Relaxed structures from a DFT study of an adlayer of RhCp on Rh(211)

They can include metastable forms and reference structures, such as a clean host or a free molecule. Learned potentials proposed many of the starting structures, and made any amorphous part.

A slab (C15H15Rh75), relaxed in rev-vdW-DF2 with the first 36 atoms held:
105
Lattice="10.4379 0 0 -2.0876 10.227 0 0 0 27.5" pbc="T T F"
Rh 9.394 0.852 6
Rh 7.307 2.557 6
Rh 5.219 4.261 6
Rh 3.131 5.966 6
Rh 1.044 7.67 6
Rh -1.044 9.375 6
Rh 3.479 0 6.778
Rh 1.392 1.704 6.778
Rh -0.696 3.409 6.778
Rh 7.654 5.114 6.778
Rh 5.567 6.818 6.778
Rh 3.479 8.523 6.778
Rh 5.915 0.852 7.556
Rh 3.827 2.557 7.556
Rh 1.74 4.261 7.556
Rh -0.348 5.966 7.556
Rh 8.002 7.67 7.556
Rh 5.915 9.375 7.556
Rh 0 0 8.334
Rh 8.35 1.704 8.334
Rh 6.263 3.409 8.334
Rh 4.175 5.114 8.334
Rh 2.088 6.818 8.334
Rh 0 8.523 8.334
Rh 2.436 0.852 9.112
Rh 0.348 2.557 9.112
Rh 8.698 4.261 9.112
Rh 6.611 5.966 9.112
Rh 4.523 7.67 9.112
Rh 2.436 9.375 9.112
Rh 6.959 0 9.89
Rh 4.871 1.704 9.89
Rh 2.783 3.409 9.89
Rh 0.696 5.114 9.89
Rh -1.392 6.818 9.89
Rh 6.959 8.523 9.89
Rh 9.389 0.84 10.629
Rh 5.213 4.249 10.629
Rh 1.038 7.658 10.629
Rh 7.296 2.537 10.656
Rh 3.121 5.946 10.656
Rh -1.054 9.355 10.656
Rh 1.374 1.674 11.409
Rh 9.717 3.383 11.409
Rh 7.637 5.083 11.409
Rh 5.541 6.792 11.409
Rh 3.461 8.492 11.409
Rh 1.366 10.201 11.409
Rh 5.908 0.847 12.162
Rh 3.823 2.562 12.193
Rh 1.733 4.255 12.162
Rh -0.352 5.971 12.192
Rh 7.996 7.665 12.161
Rh 5.911 9.381 12.192
Rh -0.002 0.008 13.03
Rh 6.26 3.417 13.03
Rh 2.085 6.827 13.03
Rh 8.377 1.698 13.054
Rh 4.202 5.107 13.054
Rh 0.028 8.516 13.054
Rh 2.432 0.836 13.731
Rh 0.362 2.572 13.715
Rh 8.696 4.246 13.728
Rh 6.625 5.981 13.714
Rh 4.521 7.656 13.729
Rh 2.45 9.39 13.715
Rh 4.836 1.666 14.417
Rh 2.76 3.404 14.425
Rh 0.661 5.076 14.417
Rh 9.023 6.813 14.424
Rh 6.923 8.484 14.416
Rh 4.848 10.223 14.425
Rh 7.222 2.54 15.311
Rh 3.048 5.947 15.31
Rh -1.129 9.355 15.311
H 0.265 1.779 16.321
H 6.542 5.203 16.304
H 2.275 8.579 16.3
C 0.558 0.801 16.701
C 6.837 4.227 16.69
C 2.612 7.618 16.688
H 2.797 0.98 16.811
H 9.076 4.405 16.779
H 4.843 7.885 16.756
C 1.904 0.372 16.946
H 4.875 3.153 16.944
C 8.184 3.798 16.928
C 3.978 7.244 16.913
H 6.947 9.948 16.929
C 5.961 3.139 17.015
H 0.697 6.47 16.974
C 1.784 6.498 17.027
C 8.032 9.936 17.009
C 6.777 2.036 17.44
C 8.143 2.453 17.401
C 2.646 5.429 17.445
C 3.994 5.898 17.39
C -1.593 8.831 17.431
C -0.227 9.249 17.409
H 8.996 1.864 17.715
H 4.872 5.342 17.696
H 8.479 7.856 17.744
H 0.622 8.656 17.727
H 6.413 1.064 17.765
H 2.323 4.445 17.777

A slab (C20H20Rh76), relaxed in rev-vdW-DF2 with the first 36 atoms held:
116
Lattice="10.4379 0 0 -2.0876 10.227 0 0 0 27.5" pbc="T T F"
Rh 9.394 0.852 6
Rh 7.307 2.557 6
Rh 5.219 4.261 6
Rh 3.131 5.966 6
Rh 1.044 7.67 6
Rh -1.044 9.375 6
Rh 3.479 0 6.778
Rh 1.392 1.704 6.778
Rh -0.696 3.409 6.778
Rh 7.654 5.114 6.778
Rh 5.567 6.818 6.778
Rh 3.479 8.523 6.778
Rh 5.915 0.852 7.556
Rh 3.827 2.557 7.556
Rh 1.74 4.261 7.556
Rh -0.348 5.966 7.556
Rh 8.002 7.67 7.556
Rh 5.915 9.375 7.556
Rh 0 0 8.334
Rh 8.35 1.704 8.334
Rh 6.263 3.409 8.334
Rh 4.175 5.114 8.334
Rh 2.088 6.818 8.334
Rh 0 8.523 8.334
Rh 2.436 0.852 9.112
Rh 0.348 2.557 9.112
Rh 8.698 4.261 9.112
Rh 6.611 5.966 9.112
Rh 4.523 7.67 9.112
Rh 2.436 9.375 9.112
Rh 6.959 0 9.89
Rh 4.871 1.704 9.89
Rh 2.783 3.409 9.89
Rh 0.696 5.114 9.89
Rh -1.392 6.818 9.89
Rh 6.959 8.523 9.89
Rh 9.391 0.845 10.635
Rh 7.303 2.544 10.649
Rh 5.207 4.255 10.621
Rh 1.051 7.659 10.643
Rh 3.119 5.953 10.659
Rh -1.049 9.358 10.656
Rh 1.375 1.675 11.42
Rh 9.738 3.393 11.41
Rh 7.639 5.085 11.403
Rh 5.544 6.802 11.42
Rh 1.374 10.193 11.438
Rh 3.477 8.5 11.462
Rh 5.898 0.838 12.155
Rh 3.824 2.538 12.17
Rh 1.738 4.254 12.201
Rh -0.354 5.973 12.183
Rh 8.002 7.664 12.158
Rh 5.917 9.394 12.179
Rh 10.428 0.012 13.027
Rh 6.257 3.41 12.99
Rh 4.201 5.087 13
Rh 2.05 6.833 12.998
Rh 8.37 1.72 13.053
Rh 0.03 8.516 13.059
Rh 2.421 0.833 13.742
Rh 0.349 2.559 13.737
Rh 8.712 4.241 13.717
Rh 6.633 5.955 13.695
Rh 4.563 7.634 13.897
Rh 2.441 9.361 13.857
Rh 6.946 0.027 14.423
Rh 4.816 1.715 14.397
Rh -1.384 6.788 14.42
Rh 6.965 8.452 14.392
Rh 2.762 3.39 14.515
Rh 0.639 5.064 14.554
Rh 3.052 5.88 15.165
Rh 7.133 2.667 15.296
Rh -1.156 9.327 15.299
C 2.719 9.009 15.971
C 4.807 7.94 16.144
C 4.184 9.286 16.105
H -0.108 1.615 16.276
H 7.425 5.422 16.372
H 2.024 9.765 16.35
C 2.517 7.629 16.451
H 5.844 7.809 16.486
H 5.022 4.176 16.639
C 0.308 0.689 16.669
H 2.497 1.143 16.726
C 7.264 4.396 16.707
C 3.799 7.026 16.706
Rh 1.796 4.242 16.755
C 1.7 0.425 16.901
C 6 3.752 16.866
H 1.57 7.298 16.868
H 4.489 10.002 16.892
C 8.295 3.451 17.038
H 9.362 3.645 16.96
H 6.846 9.63 16.966
C 7.926 9.736 17.01
C 6.249 2.411 17.316
C 7.667 2.234 17.439
C -1.571 8.74 17.44
C -0.267 9.316 17.399
H 5.485 1.671 17.548
H 4.045 6.328 17.508
H 0.649 8.828 17.712
H 8.171 1.335 17.781
H 8.625 7.732 17.768
H 2.833 2.107 18.629
H 0.151 2.419 18.56
C 2.301 3.053 18.616
C 0.883 3.22 18.584
C 0.601 4.622 18.632
H -0.385 5.078 18.637
C 2.899 4.344 18.684
C 1.844 5.317 18.695
H 3.965 4.545 18.756
H 1.972 6.393 18.768

A slab (C20H20Rh76), relaxed in rev-vdW-DF2 with the first 36 atoms held:
116
Lattice="10.4379 0 0 -2.0876 10.227 0 0 0 27.5" pbc="T T F"
Rh 9.394 0.852 6
Rh 7.307 2.557 6
Rh 5.219 4.261 6
Rh 3.131 5.966 6
Rh 1.044 7.67 6
Rh -1.044 9.375 6
Rh 3.479 0 6.778
Rh 1.392 1.704 6.778
Rh -0.696 3.409 6.778
Rh 7.654 5.114 6.778
Rh 5.567 6.818 6.778
Rh 3.479 8.523 6.778
Rh 5.915 0.852 7.556
Rh 3.827 2.557 7.556
Rh 1.74 4.261 7.556
Rh -0.348 5.966 7.556
Rh 8.002 7.67 7.556
Rh 5.915 9.375 7.556
Rh 0 0 8.334
Rh 8.35 1.704 8.334
Rh 6.263 3.409 8.334
Rh 4.175 5.114 8.334
Rh 2.088 6.818 8.334
Rh 0 8.523 8.334
Rh 2.436 0.852 9.112
Rh 0.348 2.557 9.112
Rh 8.698 4.261 9.112
Rh 6.611 5.966 9.112
Rh 4.523 7.67 9.112
Rh 2.436 9.375 9.112
Rh 6.959 0 9.89
Rh 4.871 1.704 9.89
Rh 2.783 3.409 9.89
Rh 0.696 5.114 9.89
Rh -1.392 6.818 9.89
Rh 6.959 8.523 9.89
Rh 9.395 0.844 10.637
Rh 5.213 4.252 10.637
Rh 1.038 7.657 10.634
Rh 7.297 2.543 10.658
Rh 3.123 5.947 10.653
Rh -1.058 9.361 10.66
Rh 1.382 1.694 11.404
Rh 9.717 3.387 11.422
Rh 7.627 5.088 11.425
Rh 5.553 6.805 11.424
Rh 3.468 8.511 11.39
Rh 1.37 10.203 11.4
Rh 5.92 0.853 12.166
Rh 3.819 2.56 12.21
Rh 1.732 4.259 12.179
Rh -0.354 5.961 12.195
Rh 7.984 7.659 12.188
Rh 5.927 9.382 12.191
Rh 6.262 3.435 13.049
Rh 4.187 5.081 12.982
Rh 2.083 6.834 12.998
Rh 0.01 8.516 13.018
Rh 0.009 0.018 13.08
Rh 8.377 1.693 13.059
Rh 2.433 0.844 13.707
Rh 0.342 2.553 13.701
Rh 8.677 4.262 13.732
Rh 4.481 7.645 13.742
Rh 2.463 9.372 13.684
Rh 6.582 5.998 13.823
Rh 4.863 1.648 14.405
Rh 9.018 6.788 14.423
Rh 6.989 8.524 14.449
Rh 4.843 10.2 14.43
Rh 2.779 3.369 14.547
Rh 0.691 5.137 14.459
Rh 7.251 2.484 15.318
Rh 3.231 5.886 15.277
Rh -0.898 9.241 15.359
H 1.671 8.101 16.041
Rh 5.349 7.205 16.071
H 0.768 2.392 16.228
H 3.612 0.544 16.299
C 1.375 3.294 16.314
H 5.563 4.452 16.529
C 0.801 4.634 16.495
H 8.166 5.033 16.513
C 0.864 8.649 16.532
C 2.762 3.316 16.691
C 0.77 10.071 16.659
C 6.35 3.77 16.84
C 7.75 4.069 16.806
H -0.211 4.767 16.883
C 1.895 5.474 16.986
H 6.807 9.54 17.034
H 3.316 2.453 17.053
C 3.078 4.683 17.112
C 8.465 2.889 17.201
C -0.297 8.083 17.158
C 6.205 2.414 17.279
H 9.538 2.781 17.299
H -0.504 7.022 17.274
H 4.098 9.553 17.3
C 1.651 0.153 17.364
C 6.199 8.726 17.419
H 5.271 1.888 17.46
C 7.514 1.877 17.496
H 1.71 6.407 17.514
C 4.768 8.736 17.559
H 1.318 1.137 17.676
C -1.081 9.162 17.678
H 3.904 4.901 17.78
H 7.744 0.886 17.87
H 7.7 7.098 17.873
C 6.673 7.443 17.862
C 4.375 7.472 18.093
C 5.55 6.68 18.282
H 8.459 9.074 18.276
H 3.361 7.188 18.353
H 5.598 5.676 18.696

A slab (C20H20Rh76), relaxed in rev-vdW-DF2 with the first 36 atoms held:
116
Lattice="10.4379 0 0 -2.0876 10.227 0 0 0 27.5" pbc="T T F"
Rh 9.394 0.852 6
Rh 7.307 2.557 6
Rh 5.219 4.261 6
Rh 3.131 5.966 6
Rh 1.044 7.67 6
Rh -1.044 9.375 6
Rh 3.479 0 6.778
Rh 1.392 1.704 6.778
Rh -0.696 3.409 6.778
Rh 7.654 5.114 6.778
Rh 5.567 6.818 6.778
Rh 3.479 8.523 6.778
Rh 5.915 0.852 7.556
Rh 3.827 2.557 7.556
Rh 1.74 4.261 7.556
Rh -0.348 5.966 7.556
Rh 8.002 7.67 7.556
Rh 5.915 9.375 7.556
Rh 0 0 8.334
Rh 8.35 1.704 8.334
Rh 6.263 3.409 8.334
Rh 4.175 5.114 8.334
Rh 2.088 6.818 8.334
Rh 0 8.523 8.334
Rh 2.436 0.852 9.112
Rh 0.348 2.557 9.112
Rh 8.698 4.261 9.112
Rh 6.611 5.966 9.112
Rh 4.523 7.67 9.112
Rh 2.436 9.375 9.112
Rh 6.959 0 9.89
Rh 4.871 1.704 9.89
Rh 2.783 3.409 9.89
Rh 0.696 5.114 9.89
Rh -1.392 6.818 9.89
Rh 6.959 8.523 9.89
Rh 9.398 0.841 10.637
Rh 5.218 4.249 10.648
Rh 7.297 2.545 10.664
Rh 3.125 5.949 10.662
Rh 1.028 7.665 10.664
Rh -1.045 9.356 10.669
Rh 1.372 1.703 11.37
Rh 9.717 3.387 11.415
Rh 7.635 5.089 11.424
Rh 5.557 6.802 11.423
Rh 3.459 8.495 11.38
Rh 1.375 10.21 11.395
Rh 5.902 0.845 12.187
Rh 3.83 2.558 12.21
Rh 1.733 4.261 12.183
Rh -0.344 5.959 12.206
Rh 8.003 7.662 12.193
Rh 5.903 9.379 12.171
Rh 10.435 0.009 13.018
Rh 4.19 5.074 12.988
Rh 2.094 6.826 13.029
Rh 8.371 1.698 13.056
Rh 6.254 3.416 13.072
Rh 0.016 8.529 13.137
Rh 2.398 0.906 13.658
Rh 0.347 2.542 13.685
Rh 8.684 4.256 13.73
Rh 2.5 9.344 13.706
Rh 6.579 5.981 13.811
Rh 4.495 7.638 13.771
Rh 9.011 6.77 14.433
Rh 6.955 8.513 14.391
Rh 4.861 10.198 14.429
Rh 4.812 1.582 14.469
Rh 2.795 3.369 14.54
Rh 0.702 5.126 14.499
Rh 7.274 2.44 15.311
Rh 3.272 5.873 15.31
Rh 0.93 9.767 15.631
Rh 5.465 7.132 16.083
H 0.917 2.276 16.255
C 1.501 3.195 16.331
C 0.912 4.528 16.529
H 5.724 4.505 16.519
H 8.36 4.945 16.476
H 0.054 7.177 16.522
C 2.894 3.237 16.674
H -1.677 9.239 16.733
C 6.479 3.785 16.826
C 7.891 4.006 16.769
H 3.48 2.361 16.936
C 0.279 8.158 16.946
H -0.088 4.645 16.952
C 2.005 5.367 17.033
H 6.888 9.58 16.969
C 3.205 4.597 17.113
C -0.647 9.252 17.068
H 9.613 2.619 17.23
C 8.545 2.788 17.159
C 6.264 2.445 17.282
H 2.481 8.049 17.357
C 1.555 8.606 17.407
C 6.392 8.697 17.365
C 7.542 1.835 17.485
H 5.304 1.975 17.456
H 4.254 9.392 17.478
C 2.137 0.136 17.614
H 1.809 6.255 17.625
H 8.052 7.2 17.649
C 6.998 7.451 17.733
C 4.989 8.611 17.66
H 4.046 4.819 17.763
C 1.419 9.973 17.796
H 7.721 0.837 17.867
H 1.717 1.106 17.856
H 4.294 0.363 18.222
C 4.743 7.319 18.216
C 5.98 6.608 18.261
H 3.792 6.953 18.592
H 6.131 5.606 18.652

A slab (C20H20Rh76), relaxed in rev-vdW-DF2 with the first 36 atoms held:
116
Lattice="10.4379 0 0 -2.0876 10.227 0 0 0 27.5" pbc="T T F"
Rh 9.394 0.852 6
Rh 7.307 2.557 6
Rh 5.219 4.261 6
Rh 3.131 5.966 6
Rh 1.044 7.67 6
Rh -1.044 9.375 6
Rh 3.479 0 6.778
Rh 1.392 1.704 6.778
Rh -0.696 3.409 6.778
Rh 7.654 5.114 6.778
Rh 5.567 6.818 6.778
Rh 3.479 8.523 6.778
Rh 5.915 0.852 7.556
Rh 3.827 2.557 7.556
Rh 1.74 4.261 7.556
Rh -0.348 5.966 7.556
Rh 8.002 7.67 7.556
Rh 5.915 9.375 7.556
Rh 0 0 8.334
Rh 8.35 1.704 8.334
Rh 6.263 3.409 8.334
Rh 4.175 5.114 8.334
Rh 2.088 6.818 8.334
Rh 0 8.523 8.334
Rh 2.436 0.852 9.112
Rh 0.348 2.557 9.112
Rh 8.698 4.261 9.112
Rh 6.611 5.966 9.112
Rh 4.523 7.67 9.112
Rh 2.436 9.375 9.112
Rh 6.959 0 9.89
Rh 4.871 1.704 9.89
Rh 2.783 3.409 9.89
Rh 0.696 5.114 9.89
Rh -1.392 6.818 9.89
Rh 6.959 8.523 9.89
Rh 9.387 0.84 10.646
Rh 5.202 4.264 10.633
Rh 3.118 5.95 10.65
Rh 1.049 7.654 10.629
Rh 7.296 2.538 10.655
Rh -1.06 9.36 10.657
Rh 1.375 1.688 11.409
Rh 9.724 3.388 11.415
Rh 7.63 5.094 11.409
Rh 5.539 6.816 11.443
Rh 3.485 8.49 11.447
Rh 1.375 10.2 11.405
Rh 5.926 0.832 12.179
Rh 3.836 2.544 12.171
Rh 1.73 4.252 12.193
Rh -0.366 5.971 12.173
Rh 7.979 7.686 12.193
Rh 5.927 9.389 12.215
Rh 6.253 3.415 13.003
Rh 4.2 5.083 12.994
Rh 2.046 6.836 12.993
Rh 0.011 8.517 12.996
Rh 0.006 0.025 13.069
Rh 8.372 1.71 13.065
Rh 2.429 0.867 13.705
Rh 0.342 2.552 13.733
Rh 8.7 4.25 13.715
Rh 6.648 5.961 13.696
Rh 2.426 9.404 13.699
Rh 4.51 7.644 13.97
Rh 4.829 1.71 14.403
Rh -1.358 6.783 14.411
Rh 6.935 0.043 14.487
Rh 2.755 3.362 14.502
Rh 0.643 5.069 14.513
Rh 7.019 8.508 14.522
Rh 2.984 5.81 15.126
Rh 7.16 2.618 15.316
Rh -0.909 9.26 15.315
C 5.072 7.086 16.061
C 4.034 8.079 16.091
H 7.711 5.334 16.347
H 4.921 6.023 16.287
H 1.879 9.507 16.295
C 6.349 7.738 16.372
H 2.993 7.858 16.356
C 4.641 9.39 16.381
H 2.457 1.499 16.498
C 6.074 9.141 16.524
H 5.207 4.232 16.736
C 7.477 4.335 16.71
C 0.859 9.528 16.669
C 2.146 0.487 16.757
Rh 1.837 4.375 16.759
H 9.527 3.446 16.903
C 6.176 3.777 16.921
H 7.152 7.203 16.875
C 8.452 3.328 17.02
H 6.755 9.844 16.985
H 4.118 10.097 17.027
H 0.392 7.379 17.145
C 0.077 8.42 17.121
C 0.867 0.115 17.263
H 0.043 0.802 17.433
C 6.351 2.433 17.382
C 7.755 2.166 17.458
C -1.212 8.93 17.494
H 5.543 1.758 17.657
H 8.201 1.242 17.808
H 8.415 8.349 17.921
C 2.445 3.301 18.644
C 2.99 4.623 18.633
C 0.68 4.793 18.634
H -0.327 5.203 18.641
C 1.896 5.55 18.629
H 1.981 6.633 18.648
H 3.016 2.376 18.663
H 0.322 2.577 18.714
C 1.021 3.405 18.661
H 4.046 4.882 18.657

A slab (C25H25Rh77), relaxed in rev-vdW-DF2 with the first 36 atoms held:
127
Lattice="10.4379 0 0 -2.0876 10.227 0 0 0 27.5" pbc="T T F"
Rh 9.394 0.852 6
Rh 7.307 2.557 6
Rh 5.219 4.261 6
Rh 3.131 5.966 6
Rh 1.044 7.67 6
Rh -1.044 9.375 6
Rh 3.479 0 6.778
Rh 1.392 1.704 6.778
Rh -0.696 3.409 6.778
Rh 7.654 5.114 6.778
Rh 5.567 6.818 6.778
Rh 3.479 8.523 6.778
Rh 5.915 0.852 7.556
Rh 3.827 2.557 7.556
Rh 1.74 4.261 7.556
Rh -0.348 5.966 7.556
Rh 8.002 7.67 7.556
Rh 5.915 9.375 7.556
Rh 0 0 8.334
Rh 8.35 1.704 8.334
Rh 6.263 3.409 8.334
Rh 4.175 5.114 8.334
Rh 2.088 6.818 8.334
Rh 0 8.523 8.334
Rh 2.436 0.852 9.112
Rh 0.348 2.557 9.112
Rh 8.698 4.261 9.112
Rh 6.611 5.966 9.112
Rh 4.523 7.67 9.112
Rh 2.436 9.375 9.112
Rh 6.959 0 9.89
Rh 4.871 1.704 9.89
Rh 2.783 3.409 9.89
Rh 0.696 5.114 9.89
Rh -1.392 6.818 9.89
Rh 6.959 8.523 9.89
Rh 7.3 2.559 10.629
Rh -1.046 9.361 10.648
Rh 9.386 0.842 10.653
Rh 5.203 4.243 10.661
Rh 3.117 5.948 10.654
Rh 1.029 7.657 10.679
Rh 1.38 1.698 11.404
Rh 9.728 3.39 11.404
Rh 7.655 5.083 11.38
Rh 5.538 6.798 11.398
Rh 3.451 8.509 11.414
Rh 1.382 10.203 11.42
Rh 5.918 0.872 12.172
Rh 3.82 2.549 12.205
Rh -0.33 5.96 12.195
Rh 7.984 7.681 12.168
Rh 5.895 9.375 12.188
Rh 1.722 4.253 12.252
Rh -0.003 0.026 13.014
Rh 8.334 1.701 13.035
Rh 6.261 3.383 13.018
Rh 4.175 5.085 13.031
Rh 2.11 6.815 13.012
Rh -0.037 8.551 13.121
Rh 6.586 5.912 13.645
Rh 2.429 0.932 13.707
Rh 0.324 2.573 13.745
Rh 8.685 4.248 13.689
Rh 2.451 9.367 13.745
Rh 4.546 7.636 13.772
Rh 8.947 6.75 14.379
Rh 6.904 8.466 14.43
Rh 4.833 1.722 14.467
Rh 4.811 10.184 14.477
Rh 2.742 3.409 14.61
Rh 0.687 5.133 14.652
Rh 9.282 0.74 15.258
Rh 3.185 5.923 15.291
C 0.165 8.945 15.271
C 1.604 8.661 15.421
H -0.2 9.971 15.477
Rh 5.798 6.537 15.934
C -0.601 7.836 15.858
H 4.249 9.272 15.89
C 1.724 7.286 15.967
C 0.356 6.774 16.168
H 9.302 3.461 16.368
H 6.657 3.845 16.435
Rh 2.821 10.091 16.366
H 1.128 2.059 16.473
H -1.441 8.043 16.531
C 0.153 1.662 16.743
C 9.374 2.424 16.691
H 8.556 5.73 16.73
H 2.447 7.168 16.817
Rh 1.996 4.388 16.996
C 6.555 4.772 16.998
H 0.129 6.124 17.006
C 8.307 1.57 17.08
H 7.254 1.825 17.079
C 7.546 5.793 17.125
C 10.278 0.35 17.21
C 8.86 0.278 17.379
H 2.724 1.54 17.405
H -1.536 9.779 17.392
H 4.453 4.663 17.712
C 5.381 5.22 17.675
H 6.204 9.621 17.653
C 3.534 0.93 17.783
H 5.216 2.418 17.863
C 6.967 6.885 17.851
C 4.868 1.399 18.012
H 7.472 7.807 18.126
H 0.544 9.118 18.053
C 1.408 9.775 18.134
C 5.636 6.526 18.211
C 5.641 0.297 18.482
H -0.596 4.168 18.615
C 2.702 9.378 18.573
H 6.685 0.33 18.774
C 0.478 4.27 18.753
H 4.956 7.146 18.789
H 1.167 2.147 18.933
C 1.408 3.204 18.904
C 1.193 5.498 18.884
H 0.769 6.499 18.862
H 2.989 8.388 18.916
C 2.705 3.769 19.07
C 2.565 5.192 19.054
H 3.357 5.914 19.213
H 3.619 3.219 19.266

A slab (C25H25Rh77), relaxed in rev-vdW-DF2 with the first 36 atoms held:
127
Lattice="10.4379 0 0 -2.0876 10.227 0 0 0 27.5" pbc="T T F"
Rh 9.394 0.852 6
Rh 7.307 2.557 6
Rh 5.219 4.261 6
Rh 3.131 5.966 6
Rh 1.044 7.67 6
Rh -1.044 9.375 6
Rh 3.479 0 6.778
Rh 1.392 1.704 6.778
Rh -0.696 3.409 6.778
Rh 7.654 5.114 6.778
Rh 5.567 6.818 6.778
Rh 3.479 8.523 6.778
Rh 5.915 0.852 7.556
Rh 3.827 2.557 7.556
Rh 1.74 4.261 7.556
Rh -0.348 5.966 7.556
Rh 8.002 7.67 7.556
Rh 5.915 9.375 7.556
Rh 0 0 8.334
Rh 8.35 1.704 8.334
Rh 6.263 3.409 8.334
Rh 4.175 5.114 8.334
Rh 2.088 6.818 8.334
Rh 0 8.523 8.334
Rh 2.436 0.852 9.112
Rh 0.348 2.557 9.112
Rh 8.698 4.261 9.112
Rh 6.611 5.966 9.112
Rh 4.523 7.67 9.112
Rh 2.436 9.375 9.112
Rh 6.959 0 9.89
Rh 4.871 1.704 9.89
Rh 2.783 3.409 9.89
Rh 0.696 5.114 9.89
Rh -1.392 6.818 9.89
Rh 6.959 8.523 9.89
Rh 7.3 2.558 10.629
Rh -1.046 9.36 10.648
Rh 9.386 0.842 10.653
Rh 5.203 4.242 10.66
Rh 3.117 5.948 10.654
Rh 1.03 7.657 10.68
Rh 1.38 1.698 11.404
Rh 9.728 3.39 11.404
Rh 7.656 5.083 11.38
Rh 5.538 6.798 11.398
Rh 3.451 8.509 11.414
Rh 1.382 10.202 11.42
Rh 5.919 0.872 12.172
Rh 3.82 2.549 12.205
Rh -0.33 5.96 12.195
Rh 7.984 7.681 12.167
Rh 5.895 9.374 12.187
Rh 1.722 4.253 12.251
Rh -0.002 0.025 13.014
Rh 8.335 1.7 13.036
Rh 6.261 3.383 13.018
Rh 4.174 5.085 13.03
Rh 2.11 6.815 13.013
Rh -0.037 8.55 13.121
Rh 6.585 5.911 13.645
Rh 2.43 0.932 13.707
Rh 0.324 2.573 13.745
Rh 8.686 4.248 13.689
Rh 2.451 9.367 13.746
Rh 4.546 7.635 13.772
Rh 8.946 6.749 14.378
Rh 6.905 8.465 14.429
Rh 4.834 1.721 14.467
Rh 4.812 10.184 14.476
Rh 2.742 3.409 14.61
Rh 0.687 5.133 14.652
Rh 9.284 0.738 15.259
Rh 3.185 5.922 15.291
C 0.167 8.943 15.271
C 1.606 8.661 15.423
H -0.2 9.968 15.476
Rh 5.801 6.538 15.933
C -0.599 7.833 15.857
H 4.25 9.271 15.89
C 1.726 7.286 15.97
C 0.359 6.772 16.168
H 9.313 3.453 16.378
H 6.655 3.845 16.433
Rh 2.823 10.092 16.367
H 1.135 2.043 16.48
H -1.44 8.038 16.529
C 0.158 1.649 16.749
C 9.381 2.415 16.698
H 8.557 5.724 16.737
H 2.45 7.169 16.819
Rh 1.991 4.388 16.995
C 6.553 4.771 16.997
H 0.132 6.123 17.007
C 8.311 1.563 17.083
H 7.259 1.819 17.082
C 7.546 5.79 17.129
C 10.278 0.337 17.21
C 8.86 0.268 17.378
H 2.78 1.61 17.393
H -1.539 9.762 17.39
H 6.201 9.611 17.645
H 4.449 4.666 17.705
C 5.378 5.221 17.672
C 3.563 0.97 17.779
H 5.289 2.404 17.89
C 6.966 6.882 17.854
C 4.91 1.395 18.024
H 0.507 9.187 18.028
H 7.473 7.803 18.13
C 1.39 9.815 18.119
C 5.634 6.526 18.209
C 5.643 0.265 18.492
H -0.594 4.139 18.627
C 2.667 9.374 18.568
H 6.686 0.262 18.79
C 0.479 4.254 18.76
H 4.953 7.148 18.784
H 1.195 2.139 18.933
C 1.423 3.199 18.905
C 1.18 5.49 18.887
H 0.744 6.486 18.869
H 2.918 8.373 18.908
C 2.557 5.201 19.049
C 2.715 3.78 19.064
H 3.342 5.932 19.201
H 3.636 3.24 19.256
